Relaxed structures: Nb2S

In Nb2S, every Nb atom was replaced by Sb or W. Each began in the structure of Nb2S, and the atoms and the lattice relaxed within its symmetry.

Nb2S (P4/nmm), relaxed in BEEF-vdW (VASP):
{"group": "P4/nmm", "origin": 2, "cell": {"a": 3.348, "c": 9.528}, "sites": [["Nb", "2c", 0.25, 0.25, 0.2618], ["Nb", "2c", 0.25, 0.25, 0.9196], ["S", "2c", 0.25, 0.25, 0.6379]]}

Nb2S (P4/nmm), relaxed in optB88-vdW (VASP):
{"group": "P4/nmm", "origin": 2, "cell": {"a": 3.36, "c": 9.37}, "sites": [["Nb", "2c", 0.25, 0.25, 0.2675], ["Nb", "2c", 0.25, 0.25, 0.9183], ["S", "2c", 0.25, 0.25, 0.6301]]}

Nb2S (P4/nmm), relaxed in r2SCAN+rVV10 (VASP):
{"group": "P4/nmm", "origin": 2, "cell": {"a": 3.352, "c": 9.282}, "sites": [["Nb", "2c", 0.25, 0.25, 0.2714], ["Nb", "2c", 0.25, 0.25, 0.9165], ["S", "2c", 0.25, 0.25, 0.6282]]}

Nb2S (P4/nmm), relaxed in rev-vdW-DF2 (CP2K):
{"group": "P4/nmm", "origin": 2, "cell": {"a": 3.346, "c": 9.249}, "sites": [["Nb", "2c", 0.25, 0.25, 0.271], ["Nb", "2c", 0.25, 0.25, 0.9174], ["S", "2c", 0.25, 0.25, 0.6259]]}

Sb2S (P4/nmm), unstable to distortion according to a learned potential, relaxed in r2SCAN+D3(BJ) (our DFT code):
{"group": "P4/nmm", "origin": 2, "cell": {"a": 3.556, "c": 12.437}, "sites": [["S", "2c", 0.25, 0.25, 0.6171], ["Sb", "2c", 0.25, 0.25, 0.3005], ["Sb", "2c", 0.25, 0.25, 0.9361]]}

Sb2S (P4/nmm), unstable to distortion according to a learned potential, relaxed in rVV10 (our DFT code):
{"group": "P4/nmm", "origin": 2, "cell": {"a": 3.654, "c": 12.317}, "sites": [["S", "2c", 0.25, 0.25, 0.6137], ["Sb", "2c", 0.25, 0.25, 0.3034], ["Sb", "2c", 0.25, 0.25, 0.9327]]}

Sb2S (P4/nmm), unstable to distortion according to a learned potential, relaxed in optB88-vdW (VASP):
{"group": "P4/nmm", "origin": 2, "cell": {"a": 3.607, "c": 12.257}, "sites": [["S", "2c", 0.25, 0.25, 0.6148], ["Sb", "2c", 0.25, 0.25, 0.2986], ["Sb", "2c", 0.25, 0.25, 0.9315]]}

Sb2S (P4/nmm), unstable to distortion according to a learned potential, relaxed in HSE06+D3(BJ) (our DFT code):
{"group": "P4/nmm", "origin": 2, "cell": {"a": 3.467, "c": 11.411}, "sites": [["S", "2c", 0.25, 0.25, 0.6109], ["Sb", "2c", 0.25, 0.25, 0.2872], ["Sb", "2c", 0.25, 0.25, 0.9257]]}

W2S (P4/nmm), unstable to distortion according to a learned potential, relaxed in r2SCAN+D3(BJ) (our DFT code):
{"group": "P4/nmm", "origin": 2, "cell": {"a": 3.148, "c": 9.814}, "sites": [["S", "2c", 0.25, 0.25, 0.6408], ["W", "2c", 0.25, 0.25, 0.2428], ["W", "2c", 0.25, 0.25, 0.9251]]}

W2S (P4/nmm), unstable to distortion according to a learned potential, relaxed in rVV10 (our DFT code):
{"group": "P4/nmm", "origin": 2, "cell": {"a": 3.183, "c": 10.1}, "sites": [["S", "2c", 0.25, 0.25, 0.6402], ["W", "2c", 0.25, 0.25, 0.2411], ["W", "2c", 0.25, 0.25, 0.9264]]}

W2S (P4/nmm), unstable to distortion according to a learned potential, relaxed in BEEF-vdW (VASP):
{"group": "P4/nmm", "origin": 2, "cell": {"a": 3.17, "c": 10.172}, "sites": [["S", "2c", 0.25, 0.25, 0.6473], ["W", "2c", 0.25, 0.25, 0.2372], ["W", "2c", 0.25, 0.25, 0.9273]]}

W2S (P4/nmm), unstable to distortion according to a learned potential, relaxed in optB88-vdW (VASP):
{"group": "P4/nmm", "origin": 2, "cell": {"a": 3.164, "c": 10.022}, "sites": [["S", "2c", 0.25, 0.25, 0.6414], ["W", "2c", 0.25, 0.25, 0.2402], ["W", "2c", 0.25, 0.25, 0.9271]]}

W2S (P4/nmm), unstable to distortion according to a learned potential, relaxed in r2SCAN+rVV10 (VASP):
{"group": "P4/nmm", "origin": 2, "cell": {"a": 3.143, "c": 9.9}, "sites": [["S", "2c", 0.25, 0.25, 0.6433], ["W", "2c", 0.25, 0.25, 0.2402], ["W", "2c", 0.25, 0.25, 0.9263]]}

W2S (P4/nmm), unstable to distortion according to a learned potential, relaxed in HSE06+D3(BJ) (our DFT code):
{"group": "P4/nmm", "origin": 2, "cell": {"a": 3.126, "c": 9.347}, "sites": [["S", "2c", 0.25, 0.25, 0.6304], ["W", "2c", 0.25, 0.25, 0.2535], ["W", "2c", 0.25, 0.25, 0.9216]]}

W2S (P4/nmm), unstable to distortion according to a learned potential, relaxed in rev-vdW-DF2 (CP2K):
{"group": "P4/nmm", "origin": 2, "cell": {"a": 3.156, "c": 9.889}, "sites": [["S", "2c", 0.25, 0.25, 0.6384], ["W", "2c", 0.25, 0.25, 0.2423], ["W", "2c", 0.25, 0.25, 0.9258]]}

W2S (P4/nmm), held on the lattice of Nb2S, relaxed in r2SCAN+D3(BJ) (our DFT code):
{"group": "P4/nmm", "origin": 2, "cell": {"a": 3.331, "c": 9.14}, "sites": [["S", "2c", 0.25, 0.25, 0.6409], ["W", "2c", 0.25, 0.25, 0.244], ["W", "2c", 0.25, 0.25, 0.9216]]}

W2S (P4/nmm), held on the lattice of Nb2S, relaxed in rVV10 (our DFT code):
{"group": "P4/nmm", "origin": 2, "cell": {"a": 3.371, "c": 9.478}, "sites": [["S", "2c", 0.25, 0.25, 0.6456], ["W", "2c", 0.25, 0.25, 0.2381], ["W", "2c", 0.25, 0.25, 0.9229]]}

W2S (P4/nmm), held on the lattice of Nb2S, relaxed in optB88-vdW (VASP):
{"group": "P4/nmm", "origin": 2, "cell": {"a": 3.36, "c": 9.37}, "sites": [["S", "2c", 0.25, 0.25, 0.6467], ["W", "2c", 0.25, 0.25, 0.2365], ["W", "2c", 0.25, 0.25, 0.9233]]}

W2S (P4/nmm), held on the lattice of Nb2S, relaxed in HSE06+D3(BJ) (our DFT code):
{"group": "P4/nmm", "origin": 2, "cell": {"a": 3.281, "c": 8.813}, "sites": [["S", "2c", 0.25, 0.25, 0.6254], ["W", "2c", 0.25, 0.25, 0.2587], ["W", "2c", 0.25, 0.25, 0.9186]]}
